Relaxed structures from a DFT study of an O vacancy near the interface of amorphous ZrO2 on amorphous Al2O3

They can include metastable forms and reference structures, such as a clean host or a free molecule. Learned potentials proposed many of the starting structures, and made any amorphous part.

A periodic cell (Al104O315Zr80), relaxed in HSE06:
499
Lattice="11 11 0 -11 11 0 0 0 23.5601" pbc="T T T"
O 0.689 15.512 0.143
O 0.687 4.509 0.178
Zr 0 6.552 0.223
Zr -0.02 17.538 0.228
Zr 1.058 9.476 0.368
Zr -6.411 13.233 0.448
Zr 4.605 13.249 0.442
Zr 1.071 20.467 0.385
O 3.813 5.361 0.515
O -4.004 7.185 0.525
O 6.961 7.191 0.494
O -8.738 11.137 0.535
O 2.263 11.138 0.52
O -1.423 14.069 0.526
O 3.85 16.353 0.505
O -1.435 3.081 0.576
Zr -2.947 12.807 0.78
Zr 8.062 12.794 0.817
O -1.099 8.19 1.044
Zr -3.061 8.862 1.02
Zr 7.912 8.854 1.041
Zr 4.397 9.994 1.036
Zr -6.596 9.993 1.071
O -1.132 19.163 1.064
O 8.475 10.915 1.342
O 4.296 7.723 1.436
O -2.544 10.924 1.359
O 1.35 7.623 1.468
O -6.699 7.714 1.464
O 1.33 18.623 1.486
O -3.6 4.946 1.612
O -3.615 15.958 1.58
O 0.824 1.939 1.651
O 0.838 12.936 1.651
O -4.787 9.737 1.775
O 6.203 9.776 1.765
Zr 5.35 5.744 1.936
Zr -5.641 5.739 1.96
O -6.732 12.021 2.004
O 4.266 12.037 1.982
O -6.042 14.626 2.036
O 4.974 14.626 2.045
O -0.834 5.765 2.116
O -0.838 16.739 2.11
Zr -0.025 3.787 2.21
Zr -0.036 14.781 2.182
O 0.574 9.931 2.304
O 0.562 20.939 2.309
O 6.884 12.599 2.549
O 3.164 9.81 2.637
O -4.103 12.611 2.567
O -7.852 9.803 2.659
Zr 2.01 11.584 2.75
Zr -8.992 11.595 2.751
Zr -0.356 8.107 3.01
Zr -0.364 19.125 3.006
O 1.593 4.308 3.106
O -2.555 8.957 3.091
O 8.427 8.973 3.097
O 1.58 15.31 3.091
Zr 2.937 7.872 3.259
Zr -3.609 10.768 3.348
Zr 2.935 18.866 3.276
Zr -2.699 5.339 3.412
O 3.908 6.099 3.389
O -4.35 6.68 3.391
O 6.656 6.691 3.365
Zr 7.38 10.773 3.396
Zr -2.702 16.337 3.377
O 3.9 17.085 3.397
O -1.524 3.581 3.61
Zr 5.143 13.34 3.622
Zr -5.858 13.353 3.623
O -1.535 14.564 3.584
O 1.213 7.065 3.995
O 1.199 18.085 4.011
O -7.737 12.562 4.123
O 3.26 12.559 4.113
O 9 11.705 4.209
O -4.052 14.94 4.21
O 6.95 14.931 4.228
O -2.027 11.675 4.252
O -1.604 17.978 4.334
O -1.6 6.973 4.354
O -4.89 9.638 4.502
O 6.08 9.608 4.482
O -10.057 11.746 4.459
O 0.947 11.729 4.461
Zr 2.672 4.938 4.635
Zr 2.67 15.907 4.62
O -6.587 14.89 4.727
O 4.416 14.871 4.739
Zr -3.512 7.961 4.88
Zr 7.485 7.957 4.863
O -0.062 8.988 4.903
O -0.087 19.998 4.91
Zr -2.677 13.494 5.034
Zr 8.328 13.491 5.037
O -7.499 8.404 5.106
O 3.484 8.411 5.094
O 6.448 12.473 5.145
O -4.586 12.532 5.197
Zr -0.618 10.813 5.533
Zr 10.373 10.829 5.526
O 1.802 3.373 5.667
O -3.446 5.991 5.707
O -2.429 9.535 5.721
O 8.52 9.603 5.684
O 1.789 14.36 5.655
O -3.449 16.998 5.686
Zr -0.021 7.141 5.991
Zr -8.688 12.383 5.968
Zr 2.316 12.376 5.967
Zr 5.869 15.748 6.005
Zr -5.131 15.757 5.985
Zr 0.005 18.151 5.969
O 1.652 5.897 6.18
Zr 4.79 9.447 6.152
Zr -6.205 9.46 6.162
O 1.676 16.891 6.164
O -0.986 1.92 6.279
O -0.744 5.185 6.292
O -6.875 11.419 6.341
O 4.141 11.413 6.311
O -0.977 12.932 6.266
O -0.736 16.221 6.299
O 4.197 5.913 6.473
O 4.218 16.91 6.487
O 6.511 8.322 6.64
O -3.239 3.484 6.7
O -4.492 8.332 6.652
O -3.23 14.513 6.684
O -9.729 10.848 6.755
O 1.281 10.846 6.765
Zr 0.768 4.124 7.243
O -6.082 14.287 7.202
O 4.924 14.265 7.213
Zr 0.773 15.134 7.235
O 1.129 8.085 7.413
Zr -5.237 12.432 7.436
O 1.137 19.083 7.406
Zr -2.449 5.268 7.528
Zr 5.748 12.405 7.463
Zr -2.452 16.3 7.513
Zr -3.173 9.707 7.585
Zr 7.828 9.684 7.581
O -1.062 10.476 7.603
O 9.93 10.465 7.591
O -3.201 11.817 7.612
O 7.783 11.802 7.636
Zr 2.906 6.89 7.688
O -1.568 7.271 7.68
Zr 2.923 17.892 7.683
O -1.611 18.329 7.67
O 1.622 2.306 7.926
O 5.834 10.346 7.927
O -5.161 10.372 7.928
O 1.617 13.317 7.916
O -4.52 5.289 7.978
O -7.204 8.736 7.959
O 3.783 8.731 7.955
O -4.523 16.321 7.954
Zr -1.418 12.614 8.242
Zr -1.44 1.599 8.255
O -0.947 3.721 8.422
Zr 0.763 9.862 8.449
O -0.94 14.737 8.409
Zr 0.76 20.867 8.441
O 1.596 16.457 8.544
O 1.589 5.443 8.555
O 4.035 12 8.915
O -6.912 12.042 8.978
Zr 5.16 15.228 9.039
Zr -5.835 15.258 9.015
O 6.201 13.411 9.233
O -4.762 13.452 9.194
O 4.135 6.066 9.439
O 0.013 0.723 9.522
O -2.598 9.243 9.47
O 8.405 9.279 9.489
Zr 4.344 10.034 9.537
Zr -6.646 10.051 9.541
O 0.048 11.741 9.51
O -2.358 16.58 9.548
O 4.141 17.056 9.452
O -2.364 5.559 9.565
O 3.284 3.641 9.768
O -8.767 10.445 9.761
O 2.225 10.415 9.792
Zr -8.709 12.787 9.8
Zr 2.295 12.778 9.781
O 3.268 14.636 9.757
Zr -1.493 7.422 9.886
Zr -1.502 18.445 9.887
O 0.094 8.701 10.035
O 0.101 19.706 10.034
O -2.022 2.177 10.124
O -2.003 13.181 10.107
O -5.206 8.513 10.178
O 5.8 8.505 10.17
O 2.326 7.392 10.293
O 2.337 18.401 10.299
Zr 2.193 5.314 10.485
Zr 2.199 16.322 10.476
O 0.888 3.705 10.647
Zr -1.367 4.053 10.623
Zr -1.356 15.067 10.607
O 5.857 10.949 10.697
O -5.122 10.956 10.71
O 0.878 14.738 10.65
Zr -5.404 12.902 11.031
O -5.354 15.064 11.047
O -0.328 6.045 11.086
Zr -6.503 7.293 11.098
Zr 4.506 7.28 11.093
Zr 5.636 12.885 11.11
O 5.628 15.032 11.077
O -0.338 17.067 11.083
Zr -3.664 9.612 11.179
Zr 7.317 9.614 11.186
O -7.318 9.14 11.44
O 3.69 9.118 11.446
Zr -0.754 11.86 11.446
Zr -0.775 0.851 11.46
O -7.296 12.62 11.481
O 3.727 12.612 11.464
O -2.513 7.828 11.567
Zr 1.59 8.937 11.558
O -2.523 18.849 11.572
Zr 1.586 19.938 11.568
O 1.328 12.451 11.75
O 1.311 1.424 11.76
O -2.698 11.31 11.906
O 8.266 11.326 11.923
O -2.732 4.456 12.142
O -2.703 15.484 12.128
O 3.284 5.915 12.197
O -4.804 6.556 12.201
O 6.205 6.571 12.204
O -0.786 13.74 12.241
O 3.275 16.909 12.198
O -0.787 2.732 12.262
Al -4.454 4.825 12.287
O 0.005 10.117 12.285
Al -4.425 15.837 12.262
O -0.01 21.109 12.298
Al 0.918 3.17 12.373
Al 0.916 14.189 12.372
O -4.487 13.093 12.841
Al -0.192 6.269 12.855
Al -8.251 12.208 12.937
Al 2.761 12.229 12.925
O 6.499 13.079 12.931
Al -0.202 17.283 12.85
O 1.162 7.454 13.002
O 1.154 18.46 12.997
Al -3.4 7.331 13.094
O -3.957 9.085 13.136
Al -3.403 18.353 13.102
O 0.725 4.784 13.214
O 7.031 9.106 13.161
O 0.705 15.794 13.231
O 2.143 10.484 13.431
O -8.863 10.463 13.451
Al -2.841 12.35 13.465
Al 8.136 12.313 13.511
O 2.233 2.888 13.559
O 2.234 13.905 13.559
O -1.855 6.296 13.681
O -1.86 17.336 13.682
Al 2.777 6.586 13.8
O -6.735 11.636 13.825
O 4.274 11.652 13.828
O -1.138 11.765 13.836
Al 2.761 17.571 13.802
O 9.838 11.737 13.863
O -4.364 4.587 14.047
O -4.336 15.637 14.026
Al -2.573 4.543 14.132
O -7.448 8.163 14.121
O 3.572 8.193 14.131
Al -10.662 10.668 14.068
Al 0.345 10.681 14.059
Al -2.553 15.576 14.134
Al -5.334 12.532 14.301
O -2.338 2.809 14.445
Al 3.614 10.026 14.444
Al 5.666 12.511 14.405
O -2.319 13.837 14.423
Al -7.369 10.004 14.459
O 4.422 5.865 14.634
O 4.412 16.828 14.646
O 7.056 11.436 14.719
O -3.942 11.47 14.656
Al 1.535 4.089 14.847
Al -4.123 9.699 14.786
Al 6.883 9.655 14.845
O -4.189 7.292 14.871
O 6.809 7.374 14.913
Al 1.535 15.096 14.859
O 0.864 1.197 15.068
Al -0.763 2.126 15.074
Al -6.071 7.52 15.142
O 0.875 12.198 15.087
Al -0.755 13.132 15.08
Al 4.917 7.533 15.172
O 1.981 5.832 15.252
O -5.779 9.438 15.329
Al -5.558 15.615 15.286
Al 5.42 15.578 15.313
O 1.969 16.841 15.27
O 5.199 9.488 15.429
O -0.184 9.649 15.396
O -0.176 20.664 15.435
O -0.174 3.846 15.485
O -5.697 13.784 15.498
O -0.153 14.843 15.519
O 5.303 13.754 15.628
O -2.784 9.198 15.826
O 8.234 9.214 15.905
O -2.569 5.183 15.979
O -7.881 10.829 15.996
O 3.126 10.835 15.975
O -2.535 16.241 15.963
Al -2.814 7.341 16.069
Al -2.773 18.333 16.1
O 2.377 3.195 16.172
Al 2.198 12.348 16.226
Al -8.83 12.361 16.22
O 2.407 14.191 16.174
O -1.051 7.094 16.385
O -1.006 18.123 16.416
Al -1.691 10.44 16.543
O -1.341 12.233 16.489
O 9.68 12.261 16.524
Al -0.774 5.202 16.597
Al 9.346 10.457 16.587
Al -0.74 16.219 16.631
Al 0.036 8.464 16.686
Al 0.072 19.492 16.734
O -6.725 7.3 16.8
O 4.266 7.331 16.823
Al 2.287 6.266 16.992
O -5.127 15.972 17.007
Al 2.304 17.298 17.008
O 5.847 15.852 17.068
Al 4.338 10.304 17.221
Al -5.415 13.36 17.246
Al -6.777 10.413 17.346
O 1.602 7.929 17.352
Al 5.561 13.368 17.411
O 1.648 18.977 17.406
Al -3.385 4.712 17.52
O 0.694 5.541 17.524
O -3.709 13.893 17.489
Al -3.374 15.731 17.501
O -3.696 7.16 17.632
O -5.584 11.679 17.599
O 5.388 11.672 17.624
O 0.723 16.565 17.571
Al -2.452 12.701 17.735
O 7.309 13.865 17.699
O -3.642 18.132 17.669
O -0.673 9.703 17.815
O -2.984 11.033 17.788
Al 8.638 12.721 17.823
O 8.087 11.064 17.898
O -8.62 12.543 17.933
O 2.452 12.542 17.939
O -0.602 20.763 17.861
Al 2.549 3.357 17.985
Al -5.451 7.615 17.959
Al 5.586 7.554 17.96
Al 2.509 14.385 17.969
O -1.432 4.4 18.146
O 3.114 5.181 18.141
O -1.429 15.434 18.14
O 3.164 16.159 18.086
O -5.596 9.325 18.172
O 5.512 9.282 18.162
O -6.575 14.172 18.246
O 2.947 10.073 18.415
Al 4.844 4.893 18.59
O -8.098 10.201 18.551
O 4.387 14.138 18.577
Al 4.861 15.956 18.626
Al 6.804 10.304 18.821
Al -4.279 10.376 18.763
Al 2.083 8.665 18.893
Al 2.09 19.743 18.952
O 1.09 3.518 19.135
O 1.118 14.56 19.131
Al 0.158 5.071 19.175
Al 0.114 16.072 19.237
O -3.421 5.194 19.261
O 5.262 6.515 19.308
O -5.745 6.575 19.317
O -1.874 13.067 19.328
O -3.434 16.128 19.269
O -1.62 2.073 19.422
Al -3.038 7.066 19.414
Al -0.373 10.379 19.429
Al -3.015 17.995 19.449
Al 2.61 11.519 19.453
Al -0.31 21.427 19.488
O -3.453 8.945 19.574
O 7.609 8.897 19.641
Al -8.382 11.753 19.572
O -1.321 6.906 19.682
O 0.786 11.643 19.736
O -1.293 17.891 19.702
Al -2.265 3.914 19.775
Al -2.249 14.841 19.781
O 0.628 8.992 19.861
O -10.203 11.76 19.853
O 0.64 20.026 19.931
O 2.968 7.904 20.192
O 2.984 18.957 20.228
Al 0.242 2.428 20.266
O 1.037 6.215 20.251
O -4.404 11.445 20.275
O 6.647 11.411 20.287
O 1.069 17.239 20.266
Al 0.906 13.324 20.384
O -5.861 15.329 20.399
O 5.258 15.438 20.436
O 2.666 13.02 20.468
Al -0.048 7.567 20.644
O -1.624 10.775 20.577
O 9.41 10.787 20.622
Al 3.888 14.231 20.606
Al 8.214 12.24 20.711
Al -2.817 12.271 20.679
Al -7.34 14.065 20.676
Al -0.035 18.572 20.668
O -0.779 4.12 20.755
O 3.661 10.654 20.773
O -0.806 15.21 20.759
O -7.431 10.751 20.922
O 7.691 13.974 20.866
Al 2.627 6.281 21.047
O -3.319 14.002 20.96
Al 5.691 6.018 21.058
Al -5.264 6.091 21.103
O -3.798 7.078 21.1
Al 2.652 17.328 21.063
O -3.816 18.003 21.116
Al 7.163 8.736 21.334
Al -3.849 8.814 21.285
O 2.83 4.503 21.425
Al 3.888 8.904 21.361
Al -7.147 8.979 21.404
Al 5.204 11.291 21.447
O 2.909 15.544 21.383
Al -5.818 11.32 21.481
O -5.448 9.419 21.629
O 4.983 13.228 21.599
O 5.576 9.378 21.668
O -6.117 13.214 21.712
Al -4.767 14.432 21.769
Al 6.318 14.446 21.791
O -6.661 6.925 21.904
O 4.313 6.9 21.875
O 0.326 2.389 22.105
O 0.4 13.404 22.108
Al -1.578 10.639 22.334
O 0.038 8.053 22.353
Al 9.417 10.631 22.389
O 0.049 19.058 22.381
O -4.522 5.066 22.459
O -2.599 12.054 22.462
O 8.41 12.067 22.48
O -4.618 16.045 22.458
Al -0.691 3.844 22.644
O -2.737 9.321 22.569
O 8.272 9.302 22.591
Al -0.7 14.851 22.574
O 1.968 6.396 22.78
O 1.993 17.398 22.793
O -1.617 5.473 22.95
O -1.642 16.492 22.963
O -7.889 8.883 23.1
O 3.106 8.883 23.056
O -0.03 10.924 23.072
O -0.024 21.926 23.098
Al 2.449 4.538 23.183
O 5.052 11.358 23.231
Al 2.469 15.554 23.157
O -5.897 11.334 23.279
Al 1.196 1.517 23.468
O 2.702 2.752 23.451
Al -3.285 5.666 23.547
Al 3.488 7.079 23.518
Al 1.235 12.544 23.483
O -4.49 13.722 23.48
O 6.532 13.724 23.469
O 2.735 13.78 23.46
Al -3.332 16.671 23.492
Al 3.513 18.077 23.535
